Relaxed structures: P-6m2 WC(10-10) on P-3m1 Ge2As2Te5(0001)

9 cells of WC(10-10) on 5 of Ge2As2Te5(0001), with [1-213] along [11-20]; the film is strained by +1.7% and −2.9% in the plane and +0.3% along its normal. The learned potential PET-MAD placed the film on the substrate, for up to three pairs of terminations. DFT then relaxed up to 6 Å on each side of the interface, with the rest of the substrate held and the rest of the film rigid, and the same atoms of each slab alone.

The interface (20 As, 45 C, 20 Ge, 50 Te and 45 W atoms), relaxed in r2SCAN+rVV10:
180
Lattice="4.111 0 0 -2.0555 17.8012 0 0 0 57.6" pbc="T T F"
Te 2.057 1.187 7.006
Te 0.001 4.747 7.006
Te 2.057 8.308 7.006
Te 0.001 11.868 7.006
Te 2.057 15.428 7.006
As 0.001 0.002 8.57
As 2.056 3.562 8.57
As 0.001 7.122 8.57
As 2.056 10.682 8.57
As 0.001 14.243 8.57
Te 0.004 2.375 10.396
Te 2.06 5.935 10.396
Te 0.004 9.495 10.396
Te 2.06 13.056 10.396
Te 0.004 16.616 10.396
Ge 2.055 1.187 12.094
Ge 0 4.747 12.094
Ge 2.056 8.307 12.094
Ge 0 11.867 12.094
Ge 2.055 15.428 12.094
Te 0 0 13.868
Te 2.056 3.56 13.868
Te 0 7.12 13.868
Te 2.055 10.681 13.868
Te 0 14.241 13.868
Ge 0 2.374 15.641
Ge 2.055 5.934 15.641
Ge 0 9.494 15.641
Ge 2.056 13.054 15.641
Ge 0 16.614 15.641
Te 2.055 1.187 17.342
Te 0 4.747 17.342
Te 2.056 8.307 17.342
Te 0 11.867 17.342
Te 2.055 15.428 17.342
As 0 0 19.209
As 2.056 3.56 19.209
As 0 7.12 19.209
As 2.055 10.681 19.209
As 0 14.241 19.209
Te 0 2.374 20.743
Te 2.055 5.934 20.743
Te 0 9.494 20.743
Te 2.056 13.054 20.743
Te 0 16.614 20.743
Te 2.055 1.187 23.878
Te 0 4.747 23.878
Te 2.056 8.307 23.878
Te 0 11.867 23.878
Te 2.055 15.428 23.878
As 0 0 25.412
As 2.056 3.56 25.412
As 0 7.12 25.412
As 2.055 10.681 25.412
As 0 14.241 25.412
Te 0 2.374 27.278
Te 2.055 5.934 27.278
Te 0 9.494 27.278
Te 2.056 13.054 27.278
Te 0 16.614 27.278
Ge 2.055 1.187 28.979
Ge 0 4.747 28.979
Ge 2.056 8.307 28.979
Ge 0 11.867 28.979
Ge 2.055 15.428 28.979
Te 0 0 30.753
Te 2.056 3.56 30.753
Te 0 7.12 30.753
Te 2.055 10.681 30.753
Te 0 14.241 30.753
Ge 0 2.374 32.526
Ge 2.055 5.934 32.526
Ge 0 9.494 32.526
Ge 2.056 13.054 32.526
Ge 0 16.614 32.526
Te 2.04 1.202 34.191
Te -0.033 4.742 34.213
Te 0.104 11.846 34.226
Te 1.984 15.432 34.215
Te 2.018 8.319 34.288
As 2.233 3.393 35.999
As 1.935 10.665 36.043
As 0.094 0.08 36.143
As 0.278 7.042 36.137
As 0.217 14.43 36.181
Te 0.146 2.313 37.695
Te 2.069 5.776 37.772
Te 0.078 16.671 37.817
Te 0.313 9.426 37.86
Te 2.039 13.173 37.877
C 1.356 6.076 39.839
C 1.357 13.978 39.841
C 1.34 2.119 39.887
C 3.406 4.121 39.926
C -0.704 8.063 39.925
C 1.298 10.016 39.851
C -0.739 12.03 39.922
C -0.701 15.969 39.855
C 3.386 0.125 39.96
W 1.331 0.16 40.616
W 3.373 2.122 40.574
W 1.34 4.085 40.607
W -0.698 6.073 40.596
W 1.338 8.05 40.601
W -0.751 10.037 40.593
W 1.32 12 40.598
W -0.703 13.984 40.597
W 1.361 15.976 40.592
C 2.364 1.136 42.287
C 0.314 3.111 42.281
C 2.368 5.091 42.28
C 0.319 7.066 42.279
C 2.36 9.049 42.282
C 0.306 11.024 42.277
C 2.364 13.001 42.282
C 0.317 14.975 42.269
C -1.74 16.954 42.29
W 0.315 1.133 43.127
W 2.368 3.111 43.125
W 0.312 5.089 43.124
W 2.366 7.069 43.123
W 0.31 9.046 43.124
W 2.363 11.023 43.124
W 0.31 13.002 43.124
W 2.369 14.978 43.12
W 0.315 16.955 43.126
C 3.396 0.144 44.801
C 1.341 2.122 44.801
C 3.396 4.1 44.801
C 1.341 6.078 44.801
C -0.715 8.056 44.801
C 1.341 10.034 44.801
C -0.715 12.012 44.801
C 1.341 13.99 44.801
C -0.715 15.967 44.801
W 1.339 0.147 45.65
W 3.395 2.124 45.65
W 1.339 4.102 45.65
W 3.395 6.08 45.65
W 1.339 8.058 45.65
W -0.716 10.036 45.65
W 1.339 12.014 45.65
W -0.716 13.992 45.65
W 1.339 15.97 45.65
C 2.363 1.133 47.32
C 0.307 3.111 47.32
C 2.363 5.089 47.32
C 0.307 7.067 47.32
C 2.363 9.045 47.32
C 0.307 11.023 47.32
C 2.363 13.001 47.32
C 0.307 14.979 47.32
C -1.748 16.957 47.32
W 0.311 1.136 48.185
W 2.367 3.114 48.185
W 0.311 5.091 48.185
W 2.366 7.069 48.185
W 0.311 9.047 48.185
W 2.367 11.025 48.185
W 0.311 13.003 48.185
W 2.366 14.981 48.185
W 0.311 16.959 48.185
C 3.392 0.146 49.886
C 1.337 2.124 49.886
C 3.392 4.102 49.886
C 1.337 6.08 49.886
C -0.719 8.058 49.886
C 1.337 10.036 49.886
C -0.719 12.014 49.886
C 1.337 13.991 49.886
C -0.719 15.969 49.886
W 1.339 0.147 50.629
W 3.394 2.125 50.629
W 1.339 4.103 50.629
W 3.394 6.081 50.629
W 1.339 8.059 50.629
W -0.717 10.037 50.629
W 1.339 12.015 50.629
W -0.717 13.993 50.629
W 1.339 15.971 50.629

The strained slab of P-6m2 WC(10-10) alone (45 C and 45 W atoms), relaxed in r2SCAN+rVV10:
90
Lattice="4.111 0 0 -2.0555 17.8012 0 0 0 24" pbc="T T F"
C 3.214 0.351 6.659
C 1.159 2.329 6.659
C 3.214 4.307 6.659
C 1.159 6.285 6.659
C -0.897 8.263 6.659
C 1.158 10.241 6.659
C -0.897 12.219 6.659
C 1.158 14.197 6.659
C -0.897 16.175 6.66
W 1.159 0.352 7.276
W 3.214 2.329 7.276
W 1.159 4.307 7.276
W 3.214 6.285 7.276
W 1.158 8.263 7.276
W -0.897 10.241 7.276
W 1.159 12.219 7.276
W -0.897 14.197 7.276
W 1.159 16.175 7.276
C 2.186 1.34 8.988
C 0.13 3.318 8.988
C 2.186 5.296 8.989
C 0.131 7.274 8.988
C 2.186 9.252 8.988
C 0.131 11.23 8.988
C 2.186 13.208 8.988
C 0.131 15.186 8.989
C -1.925 17.163 8.988
W 0.131 1.34 9.825
W 2.186 3.318 9.825
W 0.131 5.296 9.825
W 2.186 7.274 9.825
W 0.131 9.252 9.825
W 2.186 11.23 9.825
W 0.131 13.208 9.825
W 2.186 15.186 9.825
W 0.131 17.163 9.825
C 3.214 0.35 11.506
C 1.159 2.328 11.506
C 3.214 4.306 11.506
C 1.159 6.284 11.506
C -0.897 8.262 11.506
C 1.159 10.24 11.506
C -0.897 12.218 11.506
C 1.159 14.196 11.506
C -0.897 16.174 11.506
W 1.157 0.353 12.354
W 3.213 2.331 12.354
W 1.157 4.309 12.354
W 3.213 6.287 12.354
W 1.157 8.264 12.354
W -0.898 10.242 12.354
W 1.157 12.22 12.354
W -0.898 14.198 12.354
W 1.157 16.176 12.354
C 2.181 1.34 14.025
C 0.126 3.317 14.025
C 2.181 5.295 14.025
C 0.126 7.273 14.025
C 2.181 9.251 14.025
C 0.125 11.229 14.025
C 2.181 13.207 14.025
C 0.126 15.185 14.025
C -1.93 17.163 14.025
W 0.129 1.342 14.889
W 2.185 3.32 14.889
W 0.129 5.298 14.889
W 2.185 7.276 14.889
W 0.129 9.253 14.889
W 2.185 11.231 14.889
W 0.129 13.209 14.889
W 2.185 15.187 14.889
W 0.129 17.165 14.889
C 3.21 0.352 16.59
C 1.155 2.33 16.59
C 3.21 4.308 16.59
C 1.155 6.286 16.59
C -0.901 8.264 16.59
C 1.155 10.242 16.59
C -0.901 12.22 16.59
C 1.155 14.197 16.59
C -0.901 16.175 16.59
W 1.157 0.354 17.334
W 3.212 2.332 17.334
W 1.157 4.309 17.334
W 3.212 6.287 17.334
W 1.157 8.265 17.334
W -0.899 10.243 17.334
W 1.157 12.221 17.334
W -0.899 14.199 17.334
W 1.157 16.177 17.334
